Relaxed surfaces of La10Sn4O3 (I4/mmm)

Miller indices refer to the conventional cell with roughly a = 5.0 Å, c = 37.3 Å. A slab's termination, or an adsorbate's site, needn't be the most stable one. Unless it was free, the lattice is the bulk crystal's, which may come from another functional.

A (217) slab (50 La, 15 O and 20 Sn atoms), relaxed in r2SCAN+rVV10 with the first 29 atoms held:
85
Lattice="11.1457 0 0 1.1146 20.1155 0 0 0 26.352" pbc="T T F"
La 11.146 11.123 11.224
Sn 4.458 18.068 11.929
La 1.115 0.549 12.046
O 6.687 0.433 12.095
Sn 10.031 3.289 12.102
O 2.229 6.052 12.149
La 7.802 6.052 12.149
Sn 5.573 8.815 12.195
O 8.917 11.671 12.203
La 3.344 11.555 12.252
Sn 1.115 14.152 12.368
La 4.458 0.982 13.073
La 2.229 3.718 13.131
La 7.802 18.042 13.15
La 11.146 6.484 13.176
La 8.917 9.251 13.221
La 4.458 15.043 13.202
La 6.687 11.987 13.279
Sn 11.146 18.933 13.984
O 2.229 1.298 14.149
La 7.802 1.414 14.101
Sn 5.573 4.154 14.157
La 3.344 6.917 14.203
O 8.917 6.917 14.203
Sn 1.115 9.68 14.25
La 10.031 12.42 14.306
O 4.458 12.536 14.257
Sn 7.802 15.016 14.423
La 11.146 1.846 15.128
La 5.387 4.13 8.101
La 11.026 18.674 8.054
Sn 8.002 1.711 8.238
Sn 2.478 16.553 8.177
Sn 3.564 7 8.364
O 6.352 9.789 8.652
La 4.165 10.352 8.756
La 8.916 4.848 8.875
La 3.353 19.524 8.928
La 6.67 7.554 9.038
La 0.126 1.988 9.079
La 2.247 13.637 9.432
La 5.557 16.315 9.424
La 6.819 19.977 9.849
O 6.701 5.116 9.963
La 1.245 5.286 9.962
La 7.772 10.854 10.05
Sn 8.847 17.288 10.022
O 12.199 19.589 9.951
Sn 3.406 2.458 10.105
O 2.307 10.88 10.124
Sn 9.974 7.929 10.216
Sn 5.502 13.248 10.339
La 8.952 0.121 11.078
La 2.212 8.43 11.089
La 6.73 2.901 11.196
La 1.182 17.238 11.186
La 4.529 5.569 11.256
La 8.944 14.287 11.324
La 3.293 18.776 15.014
La 11.042 15.841 15.101
La 8.931 4.52 15.161
La 6.615 7.396 15.186
La 4.455 10.017 15.238
La 2.186 12.86 15.283
Sn 6.751 19.854 16.021
O 8.875 2.12 16.226
Sn 1.222 5.064 16.208
Sn 7.808 10.529 16.236
La 3.307 2.084 16.325
O 4.422 7.713 16.364
La 9.927 7.733 16.41
La 5.498 13.118 16.432
O 11.133 13.507 16.418
Sn 3.349 15.766 16.354
La 6.59 16.761 16.873
La 10.018 19.431 16.917
La 4.564 5.383 17.208
La 2.284 8.168 17.4
La 11.032 11.054 17.375
La 8.766 13.556 17.429
La 6.954 2.486 17.453
O 4.785 3.191 17.688
O 11.337 8.828 17.841
Sn 9.65 16.558 18.128
La 0.984 14.598 18.285

A (118) slab (40 La, 12 O and 16 Sn atoms), relaxed in r2SCAN+rVV10 with the first 21 atoms held:
68
Lattice="7.0492 0 0 3.5246 23.2922 0 0 0 26.7522" pbc="T T F"
La 7.049 14.63 11.316
O 7.049 21.145 11.842
O 7.049 4.092 12.159
O 3.525 10.331 12.475
La 3.525 16.846 13.001
Sn 7.049 17.242 13.303
La 5.287 20.178 13.321
La 8.811 20.178 13.321
Sn 3.525 23.238 13.434
La 7.049 23.235 13.431
La 1.762 3.025 13.561
La 5.287 3.025 13.561
Sn 3.525 6.105 13.689
La 7.049 6.108 13.692
La 1.762 9.164 13.802
La 5.287 9.164 13.802
Sn 7.049 12.1 13.82
La 3.525 12.496 14.122
O 3.525 19.011 14.648
O 3.525 1.958 14.964
O 7.049 8.198 15.281
La 1.838 7.484 7.853
La 5.211 7.484 7.853
La 3.525 4.115 7.95
Sn 7.049 4.622 7.983
La 7.049 10.338 8.085
Sn 3.525 10.465 8.108
La 5.312 13.432 8.108
La 8.787 13.432 8.108
Sn 7.049 16.22 8.349
La 3.525 16.672 8.915
O 3.525 6.121 9.25
O 7.049 0.061 9.616
O 7.049 12.601 9.703
La 7.049 2.216 10.306
La 7.049 18.749 10.344
La 5.342 22.248 10.363
La 8.756 22.248 10.363
Sn 3.525 19.398 10.549
Sn 3.525 2.121 10.634
La 1.779 5.285 10.845
La 5.271 5.285 10.845
Sn 7.049 8.286 10.79
La 3.525 8.245 10.871
La 1.747 11.307 10.995
La 5.303 11.307 10.995
Sn 3.525 14.177 10.999
La 7.049 14.699 15.718
Sn 3.525 15.198 16.144
La 5.347 18.006 16.071
La 8.751 18.006 16.071
Sn 7.049 21.088 16.166
La 1.747 0.854 16.427
La 5.302 0.854 16.427
Sn 7.049 3.988 16.43
La 3.525 20.953 16.543
La 3.525 3.994 16.594
Sn 3.525 10.024 16.57
La 1.701 7.162 16.803
La 5.349 7.162 16.803
La 7.049 10.625 16.773
O 7.049 16.68 17.278
O 3.525 22.982 17.367
O 3.525 6.053 17.539
La 3.525 12.755 18.252
Sn 7.049 13.21 18.765
La 5.407 15.944 18.961
La 8.692 15.944 18.961
